Relaxed structures from a DFT study of an O vacancy in a stack of orthorhombic Hf0.5Zr0.5O2 between TiN(111) electrodes with 5.6 more O per nm²

They can include metastable forms and reference structures, such as a clean host or a free molecule. Learned potentials proposed many of the starting structures, and made any amorphous part.

A periodic cell (Hf36N60O161Ti80Zr36, net moment 1 μB), relaxed in HSE06:
373
Lattice="15.1531 0 0 0 10.5307 0 -0.4786 1.3889 25.1728" pbc="T T T"
Ti 10.681 2.468 0.031
Ti 10.78 7.788 0.009
Ti 12.254 10.432 0.016
Ti 7.683 2.424 0.08
Ti 1.721 2.511 0.084
Ti 3.229 5.078 0.086
Ti 9.216 5.082 0.062
Ti 12.315 5.199 0.067
Ti 7.708 7.705 0.058
Ti 1.704 7.794 0.089
Ti 3.195 10.331 0.064
Ti 9.25 10.356 0.075
N 1.683 0.744 1.135
N 4.718 0.769 1.132
N 10.755 0.759 1.15
N 13.77 0.864 1.086
N 6.199 3.419 1.127
N 0.2 3.455 1.107
N 12.244 3.455 1.061
N 1.675 6.015 1.125
N 10.776 6.009 1.094
N 0.142 8.701 1.097
N 6.212 8.686 1.121
N 12.286 8.704 1.099
N 7.752 0.733 1.171
N 9.188 3.35 1.183
N 3.188 3.397 1.206
N 7.754 6.005 1.159
N 4.719 6.056 1.151
N 13.781 6.089 1.188
N 9.223 8.618 1.153
N 3.169 8.661 1.201
Ti 6.268 1.616 2.34
Ti 9.248 1.649 2.303
Ti 0.169 1.67 2.293
Ti 3.182 1.682 2.279
Ti 12.274 1.726 2.267
Ti 1.705 4.328 2.331
Ti 7.677 4.327 2.322
Ti 10.731 4.304 2.276
Ti 13.824 4.315 2.253
Ti 0.156 6.935 2.316
Ti 6.271 6.892 2.33
Ti 9.263 6.914 2.289
Ti 3.224 6.965 2.295
Ti 12.283 6.983 2.288
Ti 4.684 9.468 2.342
Ti 1.723 9.594 2.344
Ti 7.697 9.596 2.333
Ti 10.75 9.577 2.271
Ti 13.803 9.598 2.254
Ti 4.705 4.209 2.368
N 10.762 2.528 3.537
N 1.674 2.553 3.537
N 13.789 2.567 3.512
N 0.162 5.185 3.536
N 12.274 5.189 3.525
N 1.666 7.814 3.534
N 10.768 7.795 3.533
N 13.791 7.83 3.525
N 0.16 10.45 3.527
N 12.287 10.461 3.513
N 4.71 2.526 3.571
N 7.723 2.51 3.571
N 6.202 5.138 3.576
N 3.195 5.17 3.559
N 9.22 5.156 3.56
N 4.711 7.795 3.58
N 7.727 7.779 3.568
N 3.194 10.433 3.557
N 6.204 10.4 3.571
N 9.225 10.411 3.558
Ti 1.631 0.803 4.803
Ti 4.678 0.776 4.766
Ti 10.755 0.757 4.786
Ti 13.801 0.785 4.77
Ti 0.123 3.429 4.771
Ti 3.189 3.384 4.843
Ti 9.272 3.394 4.791
Ti 12.291 3.42 4.777
Ti 4.682 6.038 4.762
Ti 7.707 5.983 4.847
Ti 10.747 6.022 4.788
Ti 13.802 6.043 4.79
Ti 1.64 6.064 4.811
Ti 3.179 8.648 4.843
Ti 9.262 8.643 4.789
Ti 0.109 8.702 4.773
Ti 12.296 8.685 4.781
Ti 7.706 0.71 4.857
Ti 6.237 3.369 4.856
Ti 6.227 8.636 4.857
N 0.152 1.699 5.949
N 3.176 1.68 5.921
N 12.27 1.708 5.926
N 1.674 4.333 5.943
N 10.759 4.325 5.902
N 13.775 4.326 5.948
N 3.19 6.949 5.932
N 12.271 6.973 5.934
N 1.673 9.6 5.947
N 10.757 9.592 5.896
N 13.774 9.597 5.941
N 6.19 1.6 6.012
N 9.254 1.638 5.964
N 7.761 4.246 6.017
N 4.7 4.287 5.982
N 6.199 6.859 6.008
N 9.257 6.898 5.967
N 0.162 6.969 5.951
N 7.761 9.512 6.016
N 4.697 9.557 5.972
Ti 1.708 2.584 7.016
Ti 10.763 2.61 7.002
Ti 13.802 2.583 7.026
Ti 0.153 5.202 7.05
Ti 3.187 5.243 7.022
Ti 12.218 5.215 6.988
Ti 1.711 7.845 7.027
Ti 10.767 7.885 7.008
Ti 13.813 7.855 7.029
Ti 0.152 10.467 7.044
Ti 3.201 10.512 7.022
Ti 12.229 10.485 6.985
Ti 4.669 2.513 7.103
Ti 7.733 2.471 7.071
Ti 6.194 5.079 7.114
Ti 9.272 5.162 7.095
Ti 7.743 7.747 7.07
Ti 4.69 7.792 7.103
Ti 6.196 10.346 7.109
Ti 9.276 10.424 7.099
O 1.628 0.873 8.317
O 10.757 0.861 8.256
O 3.174 3.496 8.273
O 12.311 3.504 8.3
O 1.631 6.133 8.324
O 10.754 6.142 8.267
O 3.169 8.768 8.273
O 12.32 8.783 8.279
O 4.555 0.628 8.532
O 7.527 0.586 8.521
O 13.988 0.778 8.523
O 6.366 3.198 8.512
O 9.357 3.252 8.514
O -0.046 3.405 8.521
O 7.521 5.84 8.511
O 4.551 5.888 8.53
O 13.999 6.041 8.535
O 6.371 8.475 8.521
O 9.359 8.509 8.508
O -0.05 8.676 8.537
Hf 0.467 1.757 9.777
Hf 13.454 4.395 9.77
Hf 0.463 7.017 9.785
Hf 13.456 9.653 9.762
Hf 5.873 1.53 9.887
Hf 8.033 4.163 9.87
Hf 5.858 6.787 9.886
Hf 8.016 9.43 9.853
Hf 10.609 1.917 10.003
Hf 3.295 4.557 10.025
Hf 10.58 7.168 10.023
Hf 3.3 9.821 10.026
O 12.074 5.762 10.622
O 12.084 11.053 10.636
O 1.835 3.157 10.659
O 9.244 5.72 10.723
O 1.835 8.422 10.662
O 4.601 3.114 10.789
O 12.015 3.226 10.848
O 4.61 8.388 10.794
O 12.013 8.497 10.812
O 9.298 11.04 10.757
O 1.903 0.608 10.868
O 7.234 2.547 10.928
O 6.636 5.151 10.898
O 1.896 5.871 10.87
O 7.236 7.789 10.922
O 6.68 10.44 10.935
O 14.5 3.164 11.126
O 14.494 8.422 11.138
O 14.571 11.055 11.13
O 9.486 3.278 11.247
O 14.564 5.8 11.152
O 9.44 8.613 11.187
O 4.434 0.653 11.255
O 4.421 5.923 11.256
Zr 13.036 1.895 12.146
Zr 3.068 2.105 12.096
Zr 10.855 4.678 12.088
Zr 3.071 7.373 12.1
Zr 10.845 9.999 12.062
Zr 0.895 4.541 12.18
Zr 13.03 7.189 12.159
Zr 0.899 9.809 12.174
O 10.659 6.789 12.256
Zr 8.45 1.676 12.412
Zr 5.445 4.325 12.426
Zr 8.459 6.997 12.413
Zr 5.433 9.61 12.444
O 1.646 3.054 13.442
O 11.826 3.191 13.393
O 12.383 5.632 13.379
O 2.104 5.843 13.435
O 7.069 5.768 13.417
O 1.643 8.327 13.448
O 6.879 8.391 13.426
O 11.9 8.527 13.404
O 7.018 11.023 13.45
O 12.28 10.972 13.423
O 2.088 11.102 13.442
O 6.86 3.123 13.454
O 4.313 2.664 13.685
O 9.638 5.2 13.738
O 4.325 7.936 13.687
O 9.589 10.535 13.651
O 14.185 2.432 13.867
O -0.204 5.053 13.918
O 14.189 7.691 13.868
O -0.25 10.344 13.876
O 9.212 2.573 14.06
O 4.694 5.242 14.08
O 9.199 7.864 14.098
O 4.669 10.513 14.1
Hf 10.897 1.592 14.615
Hf 10.918 6.857 14.565
Hf 0.701 1.555 14.712
Hf 5.815 1.63 14.742
Hf 3.014 4.235 14.662
Hf 8.09 4.238 14.725
Hf 13.246 4.175 14.669
Hf 0.706 6.82 14.709
Hf 5.836 6.885 14.722
Hf 3.001 9.498 14.678
Hf 8.078 9.525 14.722
Hf 13.238 9.477 14.692
O 11.86 2.942 15.901
O 12.162 5.583 15.856
O 11.852 8.208 15.89
O 12.163 10.843 15.942
O 1.751 2.936 15.964
O 6.79 2.986 16.011
O 2.065 5.571 15.976
O 7.105 5.616 15.97
O 1.756 8.195 15.974
O 6.796 8.257 15.988
O 2.047 10.835 15.986
O 7.102 10.889 15.986
O 9.799 6.336 16.324
O 14.816 1.02 16.443
O 9.789 1.06 16.355
O 4.121 3.701 16.396
O 14.231 3.664 16.443
O 14.831 6.292 16.442
O 14.249 8.935 16.433
O 4.114 8.969 16.409
O 4.749 1.119 16.505
O 9.149 3.719 16.463
O 4.76 6.388 16.485
O 9.143 9.008 16.466
Zr 13.183 1.933 17.226
Zr 10.811 4.598 17.17
Zr 8.208 7.206 17.244
Zr 13.188 7.21 17.191
Zr 10.782 9.85 17.225
Zr 3.105 1.972 17.293
Zr 8.192 1.952 17.263
Zr 0.702 4.573 17.271
Zr 5.732 4.598 17.275
Zr 3.115 7.224 17.284
Zr 0.694 9.845 17.307
Zr 5.728 9.864 17.268
O 12.169 5.865 18.417
O 11.811 3.228 18.454
O 7.111 5.916 18.52
O 11.819 8.487 18.453
O 7.102 11.172 18.528
O 1.749 3.284 18.57
O 6.793 3.293 18.581
O 2.057 5.905 18.564
O 1.754 8.546 18.588
O 6.774 8.543 18.566
O 12.188 11.131 18.567
O 2.052 11.186 18.579
O 14.251 2.56 18.912
O 9.751 5.211 18.86
O 14.223 7.855 18.923
O 9.738 10.474 18.915
O 9.164 2.549 18.99
O 4.136 2.617 19.015
O -0.339 5.217 18.967
O 4.688 5.229 18.976
O 9.185 7.836 18.953
O 4.134 7.877 19.013
O -0.326 10.467 19.021
O 4.699 10.495 18.987
Hf 13.142 4.265 19.702
Hf 10.861 6.897 19.738
Hf 13.117 9.532 19.749
Hf 10.832 1.645 19.793
Hf 0.681 1.688 19.82
Hf 5.804 1.694 19.78
Hf 8.194 4.307 19.814
Hf 0.668 6.947 19.774
Hf 5.794 6.941 19.772
Hf 8.143 9.548 19.794
Hf 3.107 9.582 19.846
Hf 3.068 4.32 19.85
O 12.071 5.534 20.913
O 11.936 2.854 21.032
O 11.81 8.251 21.024
O 7.062 5.593 21.081
O 7.093 10.874 21.088
O 1.719 2.996 21.153
O 6.794 2.988 21.182
O 2.032 5.67 21.172
O 6.778 8.235 21.18
O 1.659 8.291 21.197
O 2.079 10.906 21.175
O 14.244 3.698 21.34
O 9.653 6.254 21.307
O 9.266 3.613 21.44
O 4.686 6.31 21.404
O -0.401 6.405 21.41
O 14.113 9.044 21.442
O 9.746 11.518 21.421
O 4.716 11.582 21.417
O 4.124 3.669 21.546
O 9.188 8.888 21.456
O -0.372 11.578 21.505
O 4.112 8.912 21.559
Zr 10.799 9.826 22.192
Zr 8.199 1.934 22.253
Zr 3.137 1.973 22.262
Zr 10.809 4.717 22.346
Zr 8.176 7.142 22.277
Zr 3.122 7.172 22.303
Zr 0.566 9.844 22.271
Zr 13.336 2.174 22.426
Zr 5.666 4.735 22.425
Zr 0.426 4.796 22.385
Zr 5.668 9.98 22.421
Zr 13.25 7.349 22.579
O 11.693 6.331 23.331
O 14.067 5.55 23.631
O 11.94 8.894 23.642
O 11.854 3.263 23.729
O 7.001 5.873 23.735
O -0.279 3.076 23.832
O 9.577 5.295 23.841
O 4.23 5.716 23.846
O -0.223 8.421 23.81
O 7.139 11.055 23.767
O 5.74 3.219 23.893
O 1.472 5.683 23.93
O 5.732 8.498 23.907
O 1.237 10.894 23.93
O 4.235 10.96 23.85
O 13.363 11.229 23.913
O 8.661 2.833 24.008
O 2.751 2.948 24.006
O 2.744 8.246 24.003
O 8.701 8.157 23.984
O 10.242 10.908 23.977
Ti 13.372 4.037 25.097
Ti -0.374 6.655 25.131
Ti 5.711 6.661 25.143
Ti 13.307 9.152 25.099
Ti 5.741 11.913 25.134
Ti 4.196 4.001 25.17
Ti 4.176 9.273 25.169
Ti -0.305 11.872 25.163

A periodic cell (Hf36N60O161Ti80Zr36, net moment 0.8 μB), relaxed in HSE06:
373
Lattice="15.1531 0 0 0 10.5307 0 -0.4786 1.3889 25.1728" pbc="T T T"
Ti 10.68 2.467 0.032
Ti 10.779 7.787 0.011
Ti 12.255 10.431 0.016
Ti 7.684 2.423 0.078
Ti 1.723 2.512 0.083
Ti 3.229 5.076 0.084
Ti 9.214 5.08 0.06
Ti 12.315 5.198 0.065
Ti 7.71 7.705 0.056
Ti 1.705 7.795 0.088
Ti 3.197 10.33 0.063
Ti 9.248 10.353 0.072
N 1.684 0.745 1.133
N 4.718 0.769 1.131
N 10.753 0.758 1.148
N 13.77 0.863 1.085
N 6.198 3.418 1.127
N 0.2 3.455 1.105
N 12.246 3.455 1.058
N 1.675 6.015 1.122
N 10.774 6.007 1.092
N 4.718 6.055 1.15
N 0.142 8.701 1.095
N 6.21 8.686 1.121
N 12.289 8.704 1.097
N 7.753 0.732 1.17
N 9.187 3.348 1.182
N 3.189 3.396 1.205
N 7.754 6.003 1.159
N 13.78 6.088 1.187
N 9.223 8.617 1.153
N 3.169 8.659 1.201
Ti 6.266 1.615 2.335
Ti 9.246 1.647 2.305
Ti 0.167 1.67 2.292
Ti 3.183 1.682 2.28
Ti 12.275 1.725 2.265
Ti 1.705 4.325 2.326
Ti 7.679 4.325 2.322
Ti 10.732 4.302 2.271
Ti 13.825 4.316 2.254
Ti 0.154 6.936 2.313
Ti 6.27 6.89 2.326
Ti 9.26 6.913 2.291
Ti 3.225 6.965 2.297
Ti 12.282 6.982 2.285
Ti 4.679 9.469 2.342
Ti 1.722 9.591 2.339
Ti 7.697 9.594 2.332
Ti 10.753 9.577 2.268
Ti 13.805 9.598 2.255
Ti 4.7 4.21 2.366
N 10.762 2.528 3.536
N 1.674 2.553 3.536
N 13.788 2.567 3.51
N 0.161 5.184 3.533
N 12.273 5.189 3.523
N 1.667 7.813 3.533
N 10.768 7.796 3.532
N 13.791 7.83 3.524
N 0.16 10.449 3.525
N 12.286 10.461 3.512
N 4.71 2.525 3.57
N 7.723 2.51 3.57
N 6.202 5.14 3.575
N 3.194 5.17 3.558
N 9.219 5.155 3.56
N 4.713 7.793 3.579
N 7.729 7.777 3.565
N 3.194 10.433 3.556
N 6.204 10.401 3.57
N 9.225 10.41 3.558
Ti 1.629 0.795 4.799
Ti 4.68 0.776 4.769
Ti 10.755 0.758 4.784
Ti 13.8 0.786 4.768
Ti 0.128 3.427 4.774
Ti 3.189 3.384 4.841
Ti 9.278 3.401 4.786
Ti 12.293 3.421 4.773
Ti 4.68 6.039 4.767
Ti 10.748 6.02 4.786
Ti 13.802 6.046 4.789
Ti 1.636 6.058 4.806
Ti 3.182 8.649 4.842
Ti 0.117 8.7 4.777
Ti 9.272 8.653 4.783
Ti 12.298 8.685 4.779
Ti 7.702 0.717 4.859
Ti 6.243 3.366 4.852
Ti 7.699 5.989 4.853
Ti 6.238 8.635 4.851
N 0.153 1.697 5.947
N 3.175 1.68 5.92
N 12.266 1.71 5.926
N 1.672 4.333 5.942
N 10.763 4.325 5.899
N 13.776 4.326 5.947
N 3.185 6.948 5.928
N 12.267 6.973 5.932
N 1.673 9.6 5.947
N 10.762 9.592 5.894
N 13.776 9.597 5.94
N 6.184 1.601 6.013
N 9.25 1.638 5.965
N 7.76 4.244 6.015
N 4.699 4.284 5.98
N 6.188 6.862 6.011
N 9.252 6.902 5.966
N 0.161 6.966 5.95
N 7.763 9.509 6.013
N 4.699 9.551 5.973
Ti 1.709 2.585 7.011
Ti 10.755 2.613 7.001
Ti 13.799 2.583 7.026
Ti 0.152 5.206 7.046
Ti 3.182 5.242 7.021
Ti 12.218 5.215 6.985
Ti 1.71 7.845 7.017
Ti 10.76 7.886 7.004
Ti 13.807 7.853 7.029
Ti 0.152 10.472 7.041
Ti 3.196 10.512 7.021
Ti 12.227 10.485 6.981
Ti 4.671 2.513 7.105
Ti 7.729 2.47 7.071
Ti 6.193 5.078 7.112
Ti 9.272 5.155 7.097
Ti 7.733 7.741 7.073
Ti 4.687 7.788 7.104
Ti 6.196 10.347 7.105
Ti 9.276 10.416 7.099
O 1.628 0.872 8.315
O 10.758 0.863 8.254
O 3.177 3.495 8.273
O 12.311 3.508 8.298
O 1.63 6.136 8.321
O 10.753 6.145 8.265
O 3.176 8.762 8.271
O 12.318 8.785 8.277
O 4.557 0.627 8.53
O 7.529 0.588 8.519
O 13.989 0.778 8.522
O 6.37 3.201 8.513
O 9.36 3.255 8.513
O -0.046 3.405 8.521
O 7.521 5.843 8.509
O 4.552 5.891 8.526
O 13.999 6.041 8.534
O 6.376 8.479 8.522
O 9.362 8.513 8.506
O -0.051 8.675 8.535
Hf 0.468 1.757 9.775
Hf 13.456 4.394 9.769
Hf 0.464 7.018 9.784
Hf 13.458 9.652 9.76
Hf 5.874 1.53 9.886
Hf 8.034 4.164 9.868
Hf 5.859 6.789 9.884
Hf 8.019 9.432 9.851
Hf 10.611 1.917 10.001
Hf 3.296 4.556 10.025
Hf 10.582 7.168 10.022
Hf 3.303 9.82 10.024
O 12.075 5.761 10.62
O 12.085 11.052 10.633
O 1.837 3.156 10.658
O 9.245 5.72 10.721
O 1.837 8.422 10.66
O 4.603 3.114 10.788
O 12.017 3.226 10.846
O 4.612 8.388 10.793
O 12.015 8.497 10.81
O 9.3 11.041 10.755
O 1.905 0.608 10.866
O 7.235 2.548 10.927
O 6.638 5.152 10.896
O 1.897 5.87 10.868
O 7.237 7.79 10.922
O 6.682 10.442 10.934
O 14.502 3.164 11.126
O 14.496 8.422 11.137
O 14.573 11.055 11.129
O 9.487 3.277 11.245
O 14.565 5.8 11.151
O 9.442 8.613 11.185
O 4.435 0.652 11.252
O 4.422 5.922 11.253
Zr 13.037 1.895 12.144
Zr 3.069 2.104 12.094
Zr 10.856 4.677 12.086
Zr 3.072 7.372 12.099
Zr 10.847 9.998 12.06
Zr 0.895 4.541 12.179
Zr 13.032 7.189 12.158
Zr 0.9 9.809 12.172
O 10.661 6.789 12.254
Zr 8.451 1.676 12.411
Zr 5.447 4.325 12.424
Zr 8.46 6.997 12.411
Zr 5.435 9.611 12.443
O 1.647 3.055 13.441
O 11.828 3.191 13.391
O 12.384 5.632 13.378
O 2.105 5.843 13.433
O 7.07 5.768 13.415
O 1.644 8.327 13.446
O 6.88 8.391 13.426
O 11.901 8.527 13.402
O 7.02 11.024 13.449
O 12.282 10.972 13.422
O 2.089 11.102 13.441
O 6.861 3.123 13.454
O 9.59 10.536 13.648
O 4.314 2.665 13.684
O 9.639 5.2 13.736
O 4.326 7.937 13.685
O 14.186 2.431 13.866
O -0.203 5.052 13.916
O 14.19 7.691 13.867
O -0.248 10.344 13.875
O 9.214 2.574 14.057
O 4.694 5.243 14.077
O 9.201 7.866 14.095
O 4.67 10.513 14.098
Hf 10.898 1.593 14.613
Hf 10.919 6.857 14.563
Hf 0.702 1.555 14.71
Hf 5.816 1.63 14.74
Hf 3.015 4.235 14.661
Hf 8.091 4.239 14.723
Hf 13.247 4.175 14.668
Hf 0.708 6.82 14.707
Hf 5.837 6.885 14.721
Hf 3.002 9.498 14.677
Hf 8.08 9.525 14.721
Hf 13.24 9.477 14.691
O 11.861 2.942 15.9
O 12.163 5.583 15.855
O 11.853 8.207 15.889
O 12.164 10.843 15.94
O 1.752 2.936 15.963
O 6.791 2.986 16.01
O 2.065 5.57 15.975
O 7.106 5.616 15.969
O 1.757 8.195 15.972
O 6.797 8.257 15.987
O 2.048 10.835 15.985
O 7.102 10.889 15.985
O 9.799 6.336 16.321
O 14.817 1.02 16.442
O 9.789 1.06 16.353
O 4.122 3.701 16.394
O 14.232 3.664 16.442
O 14.832 6.293 16.44
O 14.249 8.936 16.433
O 4.115 8.969 16.407
O 4.75 1.119 16.503
O 9.15 3.718 16.461
O 4.761 6.388 16.483
O 9.145 9.007 16.465
Zr 13.184 1.933 17.225
Zr 10.812 4.598 17.168
Zr 8.209 7.206 17.243
Zr 13.189 7.209 17.189
Zr 10.783 9.85 17.224
Zr 3.106 1.971 17.292
Zr 8.193 1.951 17.262
Zr 0.703 4.573 17.27
Zr 5.734 4.597 17.274
Zr 3.116 7.224 17.283
Zr 0.695 9.845 17.305
Zr 5.729 9.864 17.267
O 12.169 5.866 18.416
O 11.812 3.228 18.453
O 7.112 5.916 18.518
O 11.819 8.486 18.452
O 7.103 11.172 18.527
O 1.75 3.284 18.569
O 6.793 3.293 18.58
O 2.058 5.905 18.562
O 1.755 8.546 18.586
O 6.775 8.543 18.566
O 12.188 11.131 18.566
O 2.053 11.185 18.578
O 14.251 2.56 18.91
O 9.751 5.212 18.858
O 14.223 7.855 18.923
O 9.738 10.475 18.913
O 4.137 2.617 19.014
O 9.165 2.55 18.988
O -0.339 5.218 18.965
O 4.689 5.229 18.974
O 9.186 7.837 18.952
O 4.135 7.877 19.011
O -0.325 10.467 19.02
O 4.699 10.495 18.986
Hf 13.142 4.265 19.702
Hf 10.861 6.897 19.738
Hf 13.12 9.53 19.747
Hf 10.831 1.646 19.791
Hf 0.681 1.687 19.819
Hf 5.804 1.694 19.779
Hf 3.068 4.32 19.849
Hf 8.195 4.308 19.814
Hf 0.669 6.946 19.774
Hf 5.795 6.941 19.771
Hf 8.143 9.548 19.793
Hf 3.107 9.581 19.844
O 12.073 5.535 20.913
O 11.936 2.855 21.03
O 11.811 8.252 21.023
O 7.062 5.593 21.08
O 7.092 10.874 21.087
O 1.719 2.996 21.153
O 6.795 2.988 21.182
O 2.033 5.67 21.17
O 6.779 8.235 21.179
O 1.66 8.29 21.196
O 2.079 10.906 21.174
O 14.245 3.696 21.337
O 9.653 6.253 21.306
O 9.267 3.612 21.439
O 4.686 6.309 21.403
O -0.4 6.404 21.41
O 14.114 9.043 21.442
O 9.746 11.517 21.419
O 4.716 11.583 21.417
O 4.124 3.668 21.546
O 9.189 8.888 21.454
O -0.372 11.577 21.504
O 4.112 8.912 21.558
Zr 10.799 9.826 22.194
Zr 8.199 1.934 22.252
Zr 3.136 1.972 22.261
Zr 10.809 4.716 22.346
Zr 8.177 7.143 22.276
Zr 3.122 7.171 22.302
Zr 0.567 9.844 22.27
Zr 13.335 2.173 22.423
Zr 5.667 4.734 22.424
Zr 0.427 4.794 22.384
Zr 5.667 9.98 22.421
Zr 13.251 7.347 22.576
O 11.694 6.33 23.33
O 14.067 5.549 23.63
O 11.94 8.892 23.643
O 11.854 3.262 23.727
O 7.002 5.873 23.734
O -0.28 3.075 23.83
O 9.58 5.294 23.843
O 4.231 5.715 23.845
O -0.224 8.421 23.809
O 4.235 10.959 23.849
O 7.139 11.054 23.766
O 5.739 3.219 23.894
O 1.473 5.681 23.927
O 5.732 8.498 23.907
O 1.238 10.893 23.929
O 13.363 11.229 23.91
O 8.661 2.833 24.007
O 2.751 2.948 24.006
O 2.744 8.245 24.001
O 8.703 8.157 23.982
O 10.241 10.908 23.976
Ti 13.371 4.036 25.095
Ti -0.376 6.654 25.131
Ti 5.712 6.657 25.143
Ti 13.307 9.151 25.099
Ti 5.742 11.91 25.135
Ti 4.195 4.001 25.17
Ti 4.175 9.272 25.169
Ti -0.307 11.871 25.161
